Relaxed structures: V2GeO2

In a sheet of V2GeO2, every V atom was replaced by Ti, Nb or Ta. Each began in the structure of V2GeO2, and the atoms and the in-plane lattice relaxed within its symmetry.

A sheet of V2GeO2, spin-polarized, unstable to distortion according to a learned potential, relaxed in PBEsol (VASP):
5
Lattice="2.9793 0 0 0 2.9793 0 0 0 17.6866" pbc="T T F"
O 0 0 5.824
V 0 1.49 6.74
Ge 1.49 1.49 8.843
V 1.49 0 10.947
O 0 0 11.862

A sheet of Ti2GeO2, unstable to distortion according to a learned potential, relaxed in PBEsol (VASP):
5
Lattice="3.0767 0 0 0 3.0767 0 0 0 19.0938" pbc="T T F"
O 0 0 6.426
Ti 0 1.538 7.352
Ge 1.538 1.538 9.547
Ti 1.538 0 11.742
O 0 0 12.668

A sheet of Nb2GeO2, unstable to distortion according to a learned potential, relaxed in PBEsol (VASP):
5
Lattice="3.0258 0 0 0 3.0258 0 0 0 19.3166" pbc="T T F"
O 0 0 6.223
Nb 0 1.513 7.338
Ge 1.513 1.513 9.658
Nb 1.513 0 11.979
O 0 0 13.094

A sheet of Ta2GeO2, unstable to distortion according to a learned potential, relaxed in PBEsol (VASP):
5
Lattice="3.0115 0 0 0 3.0115 0 0 0 19.3166" pbc="T T F"
O 0 0 6.191
Ta 0 1.506 7.328
Ge 1.506 1.506 9.658
Ta 1.506 0 11.989
O 0 0 13.125

A sheet of Ti2GeO2, held on the lattice of V2GeO2, relaxed in PBEsol (VASP):
5
Lattice="2.9788 0 0 0 2.9788 0 0 0 17.6866" pbc="T T F"
O 0 0 5.609
Ti 0 1.489 6.594
Ge 1.489 1.489 8.843
Ti 1.489 0 11.092
O 0 0 12.078
